Relaxed surfaces of NaCu3S2 (R-3m)

Miller indices refer to the conventional cell with roughly a = 5.0 Å, c = 15.2 Å. A slab's termination, or an adsorbate's site, needn't be the most stable one. Unless it was free, the lattice is the bulk crystal's, which may come from another functional.

A (0001) slab (9 Cu, 3 Na and 6 S atoms), relaxed in r2SCAN+rVV10 with the first 8 atoms held:
18
Lattice="4.9842 0 0 -2.4921 4.3164 0 0 0 30.8676" pbc="T T F"
S 0 0 11.923
Na 0 2.878 13.177
S 2.492 1.439 14.432
Cu 2.492 0 16.061
Cu -1.246 2.158 16.061
Cu 1.246 2.158 16.061
S 0 2.878 17.69
Na 2.492 1.439 18.945
Na 0 0 7.723
S 0 2.878 8.614
Cu 0 1.451 10.312
Cu -1.235 3.591 10.312
Cu 1.235 3.591 10.312
S 0 0 20.109
Cu 1.242 0.717 21.755
Cu 3.742 0.717 21.755
Cu 2.492 2.883 21.755
S 2.492 1.439 23.337
